Relaxed structures: P63/mmc Ti(0001) on P63/mmc Mg(0001)

19 cells of Ti(0001) on 16 of Mg(0001), with [7-810] along [11-20]; the film is strained by −1.6% and −1.6% in the plane and +1.0% along its normal. The learned potential PET-MAD placed the film on the substrate, for up to three pairs of terminations. DFT then relaxed up to 6 Å on each side of the interface, with the rest of the substrate held and the rest of the film rigid, and the same atoms of each slab alone.

The interface (Mg80Ti95), relaxed in r2SCAN+rVV10:
175
Lattice="12.567 0 0 -6.2835 10.8834 0 0 0 35.84" pbc="T T F"
Mg 1.571 0.907 6.85
Mg 4.713 0.907 6.85
Mg 7.855 0.907 6.85
Mg 10.996 0.907 6.85
Mg 0 3.628 6.85
Mg 3.142 3.628 6.85
Mg 6.284 3.628 6.85
Mg 9.425 3.628 6.85
Mg -1.571 6.349 6.85
Mg 1.571 6.349 6.85
Mg 4.713 6.349 6.85
Mg 7.855 6.349 6.85
Mg -3.142 9.07 6.85
Mg 0 9.07 6.85
Mg 3.142 9.07 6.85
Mg 6.284 9.07 6.85
Mg 0.001 1.813 9.466
Mg 3.143 1.813 9.466
Mg 6.285 1.813 9.466
Mg 9.427 1.813 9.466
Mg -1.57 4.534 9.466
Mg 1.572 4.534 9.466
Mg 4.714 4.534 9.466
Mg 7.856 4.534 9.466
Mg -3.14 7.255 9.466
Mg 0.001 7.255 9.466
Mg 3.143 7.255 9.466
Mg 6.285 7.255 9.466
Mg -4.711 9.975 9.466
Mg -1.57 9.975 9.466
Mg 1.572 9.975 9.466
Mg 4.714 9.975 9.466
Mg 1.571 0.907 12.063
Mg 4.713 0.907 12.063
Mg 7.854 0.907 12.063
Mg 10.996 0.907 12.063
Mg 0 3.628 12.063
Mg 3.142 3.628 12.063
Mg 6.283 3.628 12.063
Mg 9.425 3.628 12.063
Mg -1.571 6.349 12.063
Mg 1.571 6.349 12.063
Mg 4.713 6.349 12.063
Mg 7.854 6.349 12.063
Mg -3.142 9.069 12.063
Mg 0 9.069 12.063
Mg 3.142 9.069 12.063
Mg 6.283 9.069 12.063
Mg -0.005 1.806 14.64
Mg 6.281 1.815 14.649
Mg 9.421 1.812 14.648
Mg 4.712 4.533 14.64
Mg -0.005 7.259 14.641
Mg -1.581 9.971 14.65
Mg 4.713 9.975 14.645
Mg 3.143 1.819 14.665
Mg -1.568 4.53 14.662
Mg 1.569 4.529 14.659
Mg 7.852 4.542 14.65
Mg 6.281 7.244 14.655
Mg -3.135 7.257 14.651
Mg 3.132 7.255 14.666
Mg -4.724 9.975 14.654
Mg 1.565 9.977 14.654
Mg 1.571 0.902 17.239
Mg 4.703 0.854 17.243
Mg 7.855 0.933 17.22
Mg 11.012 0.916 17.213
Mg 0.033 3.514 17.234
Mg 6.232 3.635 17.216
Mg 9.409 3.649 17.241
Mg 3.21 3.697 17.238
Mg -1.573 6.338 17.239
Mg 4.716 6.319 17.241
Mg 7.949 6.335 17.237
Mg 1.472 6.387 17.231
Mg 0.011 9.02 17.22
Mg 6.199 9.008 17.227
Mg -3.163 9.15 17.234
Mg 3.17 9.077 17.242
Ti 2.922 0.212 19.809
Ti 0.171 1.398 19.798
Ti 5.225 2.015 19.837
Ti 10.175 2.466 19.817
Ti 7.568 3.672 19.815
Ti 4.852 4.754 19.796
Ti -2.786 5.366 19.814
Ti -0.377 7.139 19.803
Ti 4.515 7.743 19.822
Ti 1.82 8.806 19.82
Ti -0.831 10.01 19.823
Ti 4.196 10.483 19.81
Ti 2.447 3.022 19.875
Ti -0.116 4.345 19.907
Ti 2.307 5.878 19.877
Ti 7.053 6.557 19.892
Ti -3.065 8.121 19.871
Ti 6.938 9.449 19.899
Ti 7.828 0.77 19.984
Ti 4.544 0.456 22.086
Ti 9.524 0.988 22.1
Ti 1.854 1.509 22.078
Ti 6.838 2.17 22.106
Ti -0.748 2.725 22.077
Ti 4.159 3.293 22.076
Ti 9.182 3.831 22.079
Ti 1.554 4.425 22.117
Ti 6.504 4.971 22.074
Ti -1.132 5.626 22.087
Ti 3.926 6.156 22.072
Ti -3.784 6.688 22.096
Ti 1.238 7.257 22.073
Ti 6.168 7.906 22.104
Ti -1.412 8.441 22.069
Ti 3.494 9.021 22.084
Ti -4.013 9.575 22.092
Ti 0.859 10.113 22.106
Ti 5.835 10.74 22.076
Ti 2.872 0.228 24.463
Ti 7.833 0.801 24.463
Ti 0.227 1.374 24.463
Ti 5.187 1.947 24.463
Ti 10.148 2.519 24.463
Ti 2.542 3.092 24.463
Ti 7.503 3.665 24.463
Ti -0.104 4.238 24.463
Ti 4.857 4.811 24.463
Ti -2.75 5.384 24.463
Ti 2.211 5.956 24.463
Ti 7.172 6.529 24.463
Ti -0.435 7.102 24.463
Ti 4.526 7.675 24.463
Ti -3.08 8.248 24.463
Ti 1.88 8.82 24.463
Ti 6.841 9.393 24.463
Ti -0.765 9.966 24.463
Ti 4.195 10.539 24.463
Ti 4.528 0.415 26.844
Ti 9.489 0.988 26.844
Ti 1.883 1.561 26.844
Ti 6.843 2.134 26.844
Ti -0.763 2.707 26.844
Ti 4.198 3.279 26.844
Ti 9.159 3.852 26.844
Ti 1.552 4.425 26.844
Ti 6.513 4.998 26.844
Ti -1.094 5.571 26.844
Ti 3.867 6.143 26.844
Ti -3.739 6.716 26.844
Ti 1.221 7.289 26.844
Ti 6.182 7.862 26.844
Ti -1.424 8.435 26.844
Ti 3.536 9.007 26.844
Ti -4.07 9.58 26.844
Ti 0.891 10.153 26.844
Ti 5.851 10.726 26.844
Ti 2.874 0.221 29.036
Ti 7.835 0.794 29.036
Ti 0.228 1.367 29.036
Ti 5.189 1.94 29.036
Ti 10.149 2.512 29.036
Ti 2.543 3.085 29.036
Ti 7.504 3.658 29.036
Ti -0.103 4.231 29.036
Ti 4.858 4.804 29.036
Ti -2.748 5.377 29.036
Ti 2.212 5.949 29.036
Ti 7.173 6.522 29.036
Ti -0.433 7.095 29.036
Ti 4.527 7.668 29.036
Ti -3.079 8.241 29.036
Ti 1.882 8.813 29.036
Ti 6.842 9.386 29.036
Ti -0.764 9.959 29.036
Ti 4.197 10.532 29.036

The strained slab of P63/mmc Ti(0001) alone (Ti95), relaxed in r2SCAN+rVV10:
95
Lattice="12.567 0 0 -6.2835 10.8834 0 0 0 22.4" pbc="T T F"
Ti 2.876 0.227 6.63
Ti 7.838 0.801 6.63
Ti 0.23 1.375 6.629
Ti 5.191 1.946 6.629
Ti 10.154 2.519 6.631
Ti 2.547 3.092 6.631
Ti 7.506 3.665 6.633
Ti -0.099 4.236 6.632
Ti 4.86 4.81 6.632
Ti -2.747 5.383 6.629
Ti 2.215 5.956 6.63
Ti 7.177 6.528 6.629
Ti -0.431 7.104 6.631
Ti 4.529 7.674 6.631
Ti -3.075 8.247 6.633
Ti 1.886 8.82 6.628
Ti 6.847 9.394 6.63
Ti -0.762 9.963 6.633
Ti 4.199 10.538 6.633
Ti 4.531 0.427 8.808
Ti 9.491 1.001 8.809
Ti 1.884 1.572 8.807
Ti 6.845 2.144 8.808
Ti -0.76 2.717 8.81
Ti 4.201 3.29 8.809
Ti 9.162 3.864 8.808
Ti 1.555 4.437 8.808
Ti 6.515 5.011 8.809
Ti -1.091 5.582 8.806
Ti 3.869 6.154 8.809
Ti -3.737 6.727 8.809
Ti 1.224 7.301 8.807
Ti 6.185 7.874 8.806
Ti -1.422 8.445 8.811
Ti 3.538 9.018 8.81
Ti -4.067 9.591 8.809
Ti 0.895 10.164 8.807
Ti 5.855 10.738 8.808
Ti 2.879 0.229 11.202
Ti 7.84 0.802 11.202
Ti 0.234 1.375 11.202
Ti 5.194 1.948 11.202
Ti 10.155 2.52 11.202
Ti 2.549 3.093 11.202
Ti 7.509 3.666 11.202
Ti -0.097 4.239 11.202
Ti 4.864 4.812 11.202
Ti -2.743 5.385 11.202
Ti 2.218 5.957 11.202
Ti 7.179 6.53 11.202
Ti -0.428 7.103 11.202
Ti 4.533 7.676 11.202
Ti -3.073 8.248 11.202
Ti 1.887 8.821 11.202
Ti 6.848 9.394 11.202
Ti -0.758 9.967 11.202
Ti 4.202 10.54 11.202
Ti 4.535 0.416 13.583
Ti 9.496 0.989 13.583
Ti 1.89 1.562 13.583
Ti 6.85 2.135 13.583
Ti -0.756 2.707 13.583
Ti 4.205 3.28 13.583
Ti 9.165 3.853 13.583
Ti 1.559 4.426 13.583
Ti 6.52 4.999 13.583
Ti -1.087 5.572 13.583
Ti 3.874 6.144 13.583
Ti -3.732 6.717 13.583
Ti 1.228 7.29 13.583
Ti 6.189 7.863 13.583
Ti -1.417 8.436 13.583
Ti 3.543 9.008 13.583
Ti -4.063 9.581 13.583
Ti 0.898 10.154 13.583
Ti 5.858 10.727 13.583
Ti 2.881 0.222 15.775
Ti 7.841 0.795 15.775
Ti 0.235 1.368 15.775
Ti 5.196 1.94 15.775
Ti 10.156 2.513 15.775
Ti 2.55 3.086 15.775
Ti 7.511 3.659 15.775
Ti -0.096 4.232 15.775
Ti 4.865 4.805 15.775
Ti -2.741 5.377 15.775
Ti 2.219 5.95 15.775
Ti 7.18 6.523 15.775
Ti -0.426 7.096 15.775
Ti 4.534 7.669 15.775
Ti -3.072 8.241 15.775
Ti 1.889 8.814 15.775
Ti 6.849 9.387 15.775
Ti -0.757 9.96 15.775
Ti 4.204 10.533 15.775
